Relaxed structures from a DFT study of Ru on Co's site at the prismatic ⟨a⟩ edge dislocation in Co (P63/mmc)

They can include metastable forms and reference structures, such as a clean host or a free molecule. Learned potentials proposed many of the starting structures, and made any amorphous part.

The defect in the dipole's cell (Co647Ru, net moment 1072.2 μB), relaxed in RPBE with the first 418 atoms held:
648
Lattice="34.2018 0 0 1.196 26.1624 0 0 0 8.156" pbc="T T T"
Co 30.947 1.248 0.001
Co 15.282 1.448 0.001
Co 33.582 1.363 0.001
Co 2.027 1.491 0.001
Co 4.681 1.609 0.001
Co 12.645 1.569 0.001
Co 7.336 1.68 0.001
Co 10.004 1.654 0.001
Co 27.003 3.29 0.001
Co 29.584 3.343 0.001
Co 19.279 3.416 0.001
Co 32.184 3.433 0.001
Co 0.604 3.548 0.001
Co 16.681 3.523 0.001
Co 14.055 3.643 0.001
Co 3.256 3.677 0.001
Co 5.948 3.788 0.001
Co 8.689 3.794 0.001
Co 11.393 3.764 0.001
Co 20.625 5.539 0.001
Co 23.17 5.476 0.001
Co 25.712 5.454 0
Co 28.258 5.478 0
Co 30.814 5.542 0
Co 18.069 5.632 0.001
Co 33.387 5.639 0
Co 15.489 5.74 0.001
Co 1.791 5.756 0
Co 4.462 5.893 0
Co 12.86 5.859 0.001
Co 7.307 5.96 0.001
Co 10.089 5.976 0.001
Co 24.451 7.643 0
Co 26.961 7.641 0
Co 21.945 7.691 0.001
Co 29.471 7.686 0
Co 19.448 7.778 0.001
Co 31.973 7.774 0
Co 16.964 7.889 0.001
Co 34.456 7.896 0.001
Co 14.511 8.026 0.001
Co 2.693 8.055 0.001
Co 12.108 8.194 0.001
Co 5.075 8.252 0.001
Co 7.418 8.374 0.002
Co 9.756 8.363 0.001
Co 25.699 9.824 0
Co 28.177 9.848 0
Co 20.755 9.941 0.001
Co 23.222 9.857 0
Co 30.647 9.928 0
Co 33.101 10.05 0.001
Co 18.301 10.056 0.001
Co 1.332 10.203 0.001
Co 15.864 10.191 0.001
Co 13.442 10.341 0.001
Co 3.75 10.373 0.001
Co 6.172 10.517 0.001
Co 11.025 10.488 0.001
Co 8.597 10.565 0.001
Co 31.811 12.207 0.001
Co 17.148 12.363 0.001
Co 34.24 12.359 0.001
Co 2.466 12.515 0.001
Co 14.72 12.501 0.001
Co 4.905 12.645 0.001
Co 12.286 12.629 0.001
Co 7.365 12.718 0.001
Co 9.833 12.71 0.001
Co 32.974 14.515 0.001
Co 1.202 14.665 0.001
Co 3.648 14.791 0.001
Co 13.531 14.785 0.001
Co 6.114 14.875 0.001
Co 8.594 14.902 0.001
Co 11.071 14.87 0.001
Co 34.119 16.813 0.001
Co 2.369 16.935 0.001
Co 4.845 17.024 0.001
Co 12.322 17.026 0.001
Co 7.337 17.072 0.001
Co 9.833 17.072 0.001
Co 1.031 19.062 0.001
Co 3.535 19.158 0.001
Co 6.054 19.223 0.001
Co 8.577 19.248 0.001
Co 11.097 19.229 0.001
Co 13.61 19.169 0.001
Co 2.163 21.256 0.001
Co 4.732 21.344 0.001
Co 7.291 21.399 0.001
Co 9.845 21.406 0.001
Co 12.396 21.365 0.001
Co 34.966 23.315 0.001
Co 3.377 23.429 0.001
Co 5.975 23.517 0.001
Co 11.141 23.542 0.001
Co 13.726 23.47 0.001
Co 8.561 23.56 0.001
Co 33.546 25.354 0.001
Co 1.986 25.481 0.001
Co 15.089 25.548 0.001
Co 4.62 25.599 0.001
Co 12.473 25.646 0.001
Co 7.243 25.683 0.001
Co 9.857 25.705 0.001
Co 32.291 0.679 2.04
Co 0.731 0.806 2.04
Co 3.376 0.924 2.04
Co 13.939 0.867 2.04
Co 6.025 1.021 2.04
Co 8.662 1.047 2.04
Co 11.309 0.97 2.04
Co 28.304 2.644 2.04
Co 30.901 2.732 2.04
Co 17.96 2.802 2.04
Co 33.513 2.845 2.04
Co 15.352 2.922 2.04
Co 1.942 2.969 2.04
Co 12.724 3.042 2.04
Co 4.597 3.087 2.04
Co 10.064 3.137 2.04
Co 7.308 3.195 2.04
Co 21.884 4.802 2.04
Co 24.435 4.759 2.039
Co 26.988 4.764 2.04
Co 29.547 4.817 2.04
Co 19.329 4.884 2.04
Co 32.116 4.905 2.04
Co 0.498 5.011 2.04
Co 16.766 4.986 2.04
Co 3.113 5.12 2.04
Co 14.178 5.092 2.04
Co 5.794 5.2 2.04
Co 8.76 5.176 2.04
Co 11.54 5.184 2.04
Co 23.183 6.936 2.039
Co 25.704 6.915 2.039
Co 28.227 6.94 2.039
Co 20.671 6.998 2.04
Co 30.746 7.003 2.039
Co 18.172 7.089 2.04
Co 33.251 7.098 2.04
Co 1.523 7.213 2.04
Co 15.695 7.195 2.04
Co 3.937 7.349 2.04
Co 13.263 7.314 2.04
Co 10.896 7.438 2.04
Co 6.281 7.463 2.041
Co 8.582 7.479 2.041
Co 21.96 9.141 2.04
Co 24.448 9.093 2.039
Co 26.944 9.091 2.039
Co 29.437 9.137 2.039
Co 19.489 9.227 2.04
Co 31.914 9.225 2.04
Co 17.037 9.339 2.04
Co 34.367 9.346 2.04
Co 2.593 9.495 2.04
Co 14.605 9.47 2.04
Co 12.192 9.616 2.04
Co 5.001 9.655 2.04
Co 9.791 9.741 2.04
Co 7.399 9.761 2.041
Co 30.635 11.369 2.039
Co 18.31 11.501 2.04
Co 33.081 11.494 2.04
Co 1.31 11.644 2.04
Co 15.879 11.634 2.04
Co 3.734 11.798 2.04
Co 13.454 11.774 2.04
Co 6.161 11.919 2.04
Co 11.028 11.897 2.04
Co 8.596 11.958 2.04
Co 34.246 13.8 2.04
Co 14.705 13.942 2.04
Co 2.472 13.952 2.04
Co 4.911 14.076 2.04
Co 7.362 14.142 2.04
Co 9.819 14.136 2.04
Co 12.267 14.062 2.04
Co 1.183 16.109 2.04
Co 3.635 16.233 2.04
Co 13.528 16.227 2.04
Co 6.105 16.314 2.04
Co 8.584 16.34 2.04
Co 11.061 16.309 2.04
Co 2.308 18.386 2.04
Co 4.811 18.475 2.04
Co 7.321 18.523 2.04
Co 9.83 18.522 2.04
Co 12.336 18.475 2.04
Co 35.093 20.521 2.04
Co 3.465 20.619 2.04
Co 13.654 20.628 2.04
Co 6.022 20.685 2.04
Co 8.568 20.71 2.04
Co 11.11 20.689 2.04
Co 2.094 22.727 2.04
Co 4.695 22.818 2.04
Co 12.416 22.836 2.04
Co 7.276 22.873 2.04
Co 9.846 22.879 2.04
Co 34.897 24.797 2.04
Co 3.33 24.912 2.04
Co 5.953 25.005 2.04
Co 8.555 25.049 2.04
Co 11.148 25.03 2.04
Co 13.756 24.95 2.04
Co 30.947 1.248 4.079
Co 15.282 1.448 4.079
Co 33.582 1.363 4.079
Co 2.027 1.491 4.079
Co 4.681 1.609 4.079
Co 12.645 1.569 4.079
Co 7.336 1.68 4.079
Co 10.004 1.654 4.079
Co 27.003 3.29 4.079
Co 29.584 3.343 4.079
Co 19.279 3.416 4.079
Co 32.184 3.433 4.079
Co 0.604 3.548 4.078
Co 16.681 3.523 4.079
Co 14.055 3.643 4.079
Co 3.256 3.677 4.079
Co 5.948 3.788 4.079
Co 8.689 3.794 4.079
Co 11.393 3.764 4.079
Co 20.625 5.539 4.079
Co 23.17 5.476 4.079
Co 25.712 5.454 4.078
Co 28.258 5.478 4.078
Co 30.814 5.542 4.078
Co 18.069 5.632 4.079
Co 33.387 5.639 4.078
Co 15.489 5.74 4.079
Co 1.791 5.756 4.078
Co 4.462 5.893 4.078
Co 12.86 5.859 4.079
Co 7.307 5.96 4.079
Co 10.089 5.976 4.079
Co 24.451 7.643 4.078
Co 26.961 7.641 4.078
Co 21.945 7.691 4.079
Co 29.471 7.686 4.078
Co 19.448 7.778 4.079
Co 31.973 7.774 4.078
Co 16.964 7.889 4.079
Co 34.456 7.897 4.079
Co 14.511 8.026 4.079
Co 2.693 8.055 4.079
Co 12.108 8.194 4.079
Co 5.075 8.252 4.079
Co 7.418 8.374 4.08
Co 9.756 8.363 4.079
Co 25.699 9.824 4.078
Co 28.177 9.848 4.078
Co 20.755 9.941 4.079
Co 23.222 9.857 4.078
Co 30.647 9.928 4.078
Co 33.101 10.05 4.079
Co 18.301 10.056 4.079
Co 1.332 10.203 4.079
Co 15.864 10.191 4.079
Co 13.442 10.341 4.079
Co 3.75 10.373 4.079
Co 6.172 10.517 4.079
Co 11.025 10.488 4.079
Co 8.597 10.565 4.079
Co 31.811 12.207 4.079
Co 17.148 12.363 4.079
Co 34.24 12.359 4.079
Co 2.466 12.515 4.079
Co 14.72 12.501 4.079
Co 4.905 12.645 4.079
Co 12.286 12.629 4.079
Co 7.365 12.718 4.079
Co 9.833 12.71 4.079
Co 32.974 14.515 4.079
Co 1.202 14.665 4.079
Co 3.648 14.791 4.079
Co 13.531 14.785 4.079
Co 6.114 14.875 4.079
Co 8.594 14.902 4.079
Co 11.071 14.87 4.079
Co 34.119 16.813 4.079
Co 2.369 16.935 4.079
Co 4.845 17.024 4.079
Co 12.322 17.026 4.079
Co 7.337 17.072 4.079
Co 9.833 17.072 4.079
Co 1.031 19.062 4.079
Co 3.535 19.158 4.079
Co 6.054 19.223 4.079
Co 8.577 19.248 4.079
Co 11.097 19.229 4.079
Co 13.61 19.169 4.079
Co 2.163 21.256 4.079
Co 4.732 21.344 4.079
Co 7.291 21.399 4.079
Co 9.845 21.406 4.079
Co 12.396 21.365 4.079
Co 34.966 23.315 4.079
Co 3.377 23.429 4.079
Co 5.975 23.517 4.079
Co 11.141 23.542 4.079
Co 13.726 23.47 4.079
Co 8.561 23.56 4.079
Co 33.546 25.354 4.079
Co 1.986 25.481 4.079
Co 15.089 25.548 4.079
Co 4.62 25.599 4.079
Co 12.473 25.646 4.079
Co 7.243 25.683 4.079
Co 9.857 25.705 4.079
Co 32.291 0.679 6.118
Co 0.731 0.806 6.118
Co 3.376 0.924 6.118
Co 13.939 0.867 6.118
Co 6.025 1.021 6.118
Co 8.662 1.047 6.118
Co 11.309 0.97 6.118
Co 28.304 2.644 6.118
Co 30.901 2.732 6.118
Co 17.96 2.802 6.118
Co 33.513 2.845 6.118
Co 15.352 2.922 6.118
Co 1.942 2.969 6.118
Co 12.724 3.042 6.118
Co 4.597 3.087 6.118
Co 10.064 3.137 6.118
Co 7.308 3.195 6.118
Co 21.884 4.802 6.118
Co 24.435 4.759 6.117
Co 26.988 4.764 6.118
Co 29.547 4.817 6.118
Co 19.329 4.884 6.118
Co 32.116 4.905 6.118
Co 0.498 5.011 6.118
Co 16.766 4.986 6.118
Co 3.113 5.12 6.118
Co 14.178 5.092 6.118
Co 5.794 5.2 6.118
Co 8.76 5.176 6.118
Co 11.54 5.184 6.118
Co 23.183 6.936 6.117
Co 25.704 6.915 6.117
Co 28.227 6.94 6.117
Co 20.671 6.998 6.118
Co 30.746 7.003 6.117
Co 18.172 7.089 6.118
Co 33.251 7.098 6.118
Co 1.523 7.213 6.118
Co 15.695 7.195 6.118
Co 3.937 7.349 6.118
Co 13.263 7.314 6.118
Co 10.896 7.438 6.118
Co 6.281 7.463 6.119
Co 8.582 7.479 6.119
Co 21.96 9.141 6.118
Co 24.448 9.093 6.117
Co 26.944 9.091 6.117
Co 29.437 9.137 6.117
Co 19.489 9.227 6.118
Co 31.914 9.225 6.118
Co 17.037 9.339 6.118
Co 34.367 9.346 6.118
Co 2.593 9.495 6.118
Co 14.605 9.47 6.118
Co 12.192 9.616 6.118
Co 5.001 9.655 6.118
Co 9.791 9.741 6.118
Co 7.399 9.761 6.119
Co 30.635 11.369 6.117
Co 18.31 11.501 6.118
Co 33.081 11.494 6.118
Co 1.31 11.644 6.118
Co 15.879 11.634 6.118
Co 3.734 11.798 6.118
Co 13.454 11.774 6.118
Co 6.161 11.919 6.118
Co 11.028 11.897 6.118
Co 8.596 11.958 6.118
Co 34.246 13.8 6.118
Co 14.705 13.942 6.118
Co 2.472 13.952 6.118
Co 4.911 14.076 6.118
Co 7.362 14.142 6.118
Co 9.819 14.136 6.118
Co 12.267 14.062 6.118
Co 1.183 16.109 6.118
Co 3.635 16.233 6.118
Co 13.528 16.227 6.118
Co 6.105 16.314 6.118
Co 8.584 16.34 6.118
Co 11.061 16.309 6.118
Co 2.308 18.386 6.118
Co 4.811 18.475 6.118
Co 7.321 18.523 6.118
Co 9.83 18.522 6.118
Co 12.336 18.475 6.118
Co 35.093 20.521 6.118
Co 3.465 20.619 6.118
Co 13.654 20.628 6.118
Co 6.022 20.685 6.118
Co 8.568 20.71 6.118
Co 11.11 20.689 6.118
Co 2.094 22.727 6.118
Co 4.695 22.818 6.118
Co 12.416 22.836 6.118
Co 7.276 22.873 6.118
Co 9.846 22.879 6.118
Co 34.897 24.797 6.118
Co 3.33 24.912 6.118
Co 5.953 25.005 6.118
Co 8.555 25.049 6.118
Co 11.148 25.03 6.118
Co 13.756 24.95 6.118
Co 23.131 1.131 0.001
Co 25.724 1.116 0.001
Co 20.529 1.209 0.001
Co 28.333 1.165 0.001
Co 17.911 1.323 0.002
Co 21.862 3.329 0.001
Co 24.432 3.285 0.001
Co 24.465 12.024 0
Co 26.922 12.019 0
Co 22.015 12.099 0.001
Co 29.372 12.087 0
Co 19.577 12.223 0.001
Co 25.687 14.2 0
Co 28.121 14.247 0
Co 23.252 14.257 0.002
Co 20.826 14.388 0
Co 30.549 14.366 0
Co 18.402 14.533 0.001
Co 15.972 14.668 0.001
Co 24.486 16.405 0.003
Co 26.877 16.406 0
Co 29.277 16.513 0
Co 19.673 16.696 0.002
Co 31.688 16.666 0.001
Co 17.242 16.829 0.001
Co 14.792 16.941 0.001
Co 23.366 18.705 0.026
Co 27.983 18.706 0.003
Co 30.336 18.815 0
Co 32.755 18.945 0.001
Co 18.58 18.974 0.001
Co 16.106 19.081 0.001
Co 22.735 20.97 0.016
Co 25.695 21.003 0.025
Co 28.508 20.972 0.001
Co 31.175 21.041 0.001
Co 20.098 21.076 0.001
Co 33.783 21.148 0.001
Co 17.512 21.184 0.001
Co 14.95 21.286 0.001
Co 27.028 23.014 0.002
Co 21.557 23.118 0.003
Co 29.702 23.087 0.002
Co 18.925 23.247 0.002
Co 32.342 23.193 0.001
Co 16.318 23.367 0.001
Co 25.622 25.114 0.002
Co 22.985 25.176 0.001
Co 28.278 25.164 0.001
Co 30.912 25.244 0.002
Co 20.344 25.297 0.001
Co 17.712 25.425 0.002
Co 21.81 0.511 2.04
Co 24.423 0.459 2.04
Co 27.041 0.489 2.04
Co 19.192 0.617 2.04
Co 29.662 0.565 2.04
Co 16.568 0.744 2.04
Co 23.137 2.621 2.04
Co 25.716 2.605 2.04
Co 20.553 2.693 2.04
Co 23.211 11.294 2.039
Co 25.69 11.261 2.039
Co 28.17 11.287 2.039
Co 20.75 11.379 2.04
Co 26.918 13.444 2.039
Co 21.992 13.532 2.039
Co 24.448 13.45 2.039
Co 29.376 13.519 2.039
Co 31.816 13.647 2.04
Co 19.558 13.664 2.04
Co 17.132 13.805 2.04
Co 25.678 15.592 2.039
Co 28.104 15.65 2.039
Co 23.247 15.669 2.039
Co 20.831 15.819 2.04
Co 30.526 15.792 2.04
Co 18.412 15.976 2.04
Co 32.948 15.958 2.04
Co 15.978 16.112 2.04
Co 24.51 17.792 2.039
Co 26.843 17.783 2.039
Co 29.191 17.918 2.04
Co 22.15 17.953 2.039
Co 19.759 18.14 2.04
Co 31.579 18.106 2.04
Co 17.312 18.279 2.04
Co 34.024 18.262 2.04
Co 14.831 18.391 2.04
Co 24.246 20.205 2.04
Co 27.034 20.18 2.041
Co 21.418 20.299 2.04
Co 29.83 20.269 2.04
Co 18.79 20.428 2.04
Co 32.493 20.401 2.04
Co 16.209 20.538 2.04
Co 22.9 22.401 2.04
Co 25.633 22.386 2.041
Co 28.352 22.379 2.041
Co 20.227 22.521 2.04
Co 31.03 22.483 2.04
Co 17.598 22.646 2.04
Co 33.677 22.611 2.04
Co 14.999 22.753 2.04
Co 24.286 24.5 2.04
Co 26.962 24.5 2.04
Co 21.639 24.593 2.04
Co 29.609 24.559 2.04
Co 18.998 24.72 2.04
Co 32.255 24.67 2.04
Co 16.371 24.844 2.04
Co 23.131 1.131 4.079
Co 25.724 1.116 4.079
Co 20.529 1.209 4.079
Co 28.333 1.165 4.079
Co 17.911 1.323 4.079
Co 21.862 3.329 4.079
Co 24.432 3.285 4.078
Co 24.465 12.024 4.078
Co 26.922 12.019 4.078
Co 22.015 12.099 4.078
Co 29.372 12.087 4.078
Co 19.577 12.223 4.079
Co 25.687 14.2 4.078
Co 28.121 14.247 4.078
Co 23.252 14.257 4.077
Co 20.826 14.388 4.079
Co 30.549 14.366 4.079
Co 18.402 14.533 4.079
Co 15.972 14.668 4.079
Co 24.486 16.405 4.076
Co 26.877 16.406 4.078
Co 22.084 16.539 4.083
Co 29.277 16.513 4.079
Co 19.673 16.696 4.078
Co 31.688 16.666 4.079
Co 17.242 16.829 4.079
Co 14.792 16.941 4.079
Co 23.366 18.704 4.053
Co 25.673 18.686 4.085
Co 27.983 18.706 4.075
Co 21.007 18.85 4.082
Co 30.335 18.815 4.08
Co 32.755 18.945 4.079
Co 18.58 18.974 4.08
Co 16.106 19.081 4.079
Co 22.734 20.97 4.064
Co 25.698 21.004 4.057
Co 28.51 20.972 4.08
Co 31.175 21.041 4.079
Co 20.098 21.076 4.079
Co 33.783 21.148 4.079
Co 17.512 21.184 4.079
Co 14.95 21.286 4.079
Co 24.252 22.981 4.087
Co 27.028 23.015 4.079
Co 21.557 23.118 4.077
Co 29.702 23.087 4.078
Co 18.925 23.247 4.078
Co 32.342 23.193 4.079
Co 16.318 23.368 4.079
Co 25.622 25.114 4.079
Co 22.985 25.176 4.079
Co 28.278 25.165 4.079
Co 30.913 25.245 4.079
Co 20.344 25.296 4.079
Co 17.712 25.425 4.079
Co 21.81 0.513 6.118
Co 24.424 0.461 6.118
Co 27.043 0.492 6.118
Co 19.19 0.62 6.118
Co 29.663 0.566 6.118
Co 16.567 0.744 6.118
Co 23.137 2.622 6.118
Co 25.717 2.606 6.118
Co 20.553 2.694 6.118
Co 23.211 11.293 6.117
Co 25.69 11.261 6.117
Co 28.17 11.287 6.117
Co 20.75 11.379 6.118
Co 24.448 13.448 6.117
Co 26.92 13.441 6.117
Co 21.99 13.528 6.118
Co 29.377 13.519 6.117
Co 31.816 13.648 6.118
Co 19.558 13.664 6.118
Co 17.132 13.805 6.118
Co 25.681 15.584 6.117
Co 23.243 15.656 6.117
Co 28.105 15.65 6.117
Co 20.829 15.822 6.118
Co 30.527 15.792 6.118
Co 18.411 15.976 6.118
Co 32.948 15.958 6.118
Co 15.978 16.112 6.118
Co 24.501 17.743 6.117
Co 26.841 17.786 6.117
Co 29.188 17.92 6.117
Co 22.161 17.969 6.118
Co 19.76 18.139 6.118
Co 31.579 18.105 6.118
Co 17.312 18.279 6.118
Co 34.024 18.263 6.118
Co 14.832 18.391 6.118
Ru 24.25 20.204 6.118
Co 27.053 20.187 6.118
Co 21.411 20.312 6.118
Co 29.831 20.271 6.119
Co 18.789 20.428 6.118
Co 32.494 20.402 6.118
Co 16.209 20.538 6.118
Co 22.87 22.426 6.118
Co 25.662 22.396 6.119
Co 28.361 22.387 6.118
Co 20.217 22.529 6.118
Co 31.031 22.484 6.118
Co 17.597 22.647 6.118
Co 33.677 22.611 6.118
Co 14.999 22.753 6.118
Co 24.289 24.506 6.118
Co 26.969 24.508 6.118
Co 21.632 24.603 6.118
Co 29.612 24.562 6.118
Co 18.995 24.723 6.118
Co 32.255 24.67 6.118
Co 16.371 24.844 6.118
Co 25.673 18.685 8.149
Co 24.252 22.982 8.149
Co 22.084 16.539 8.153
Co 21.007 18.85 8.154
